Relaxed crystal structures

NiCoF6 (P-1), relaxed in r2SCAN+U:
{"group": "P-1", "cell": {"a": 4.874, "b": 5.241, "c": 7.127, "alpha": 84.73, "beta": 89.44, "gamma": 90.21}, "sites": [["Ni", "1a", 0, 0, 0], ["Ni", "1e", 0.5, 0.5, 0], ["Co", "1b", 0, 0, 0.5], ["Co", "1h", 0.5, 0.5, 0.5], ["F", "2i", 0.2051, 0.3262, 0.932], ["F", "2i", 0.671, 0.2028, 0.0652], ["F", "2i", 0.1236, -0.0063, 0.2572], ["F", "2i", 0.6702, 0.8133, 0.4382], ["F", "2i", 0.1827, 0.6782, 0.5655], ["F", "2i", 0.6371, 0.5015, 0.7645]]}
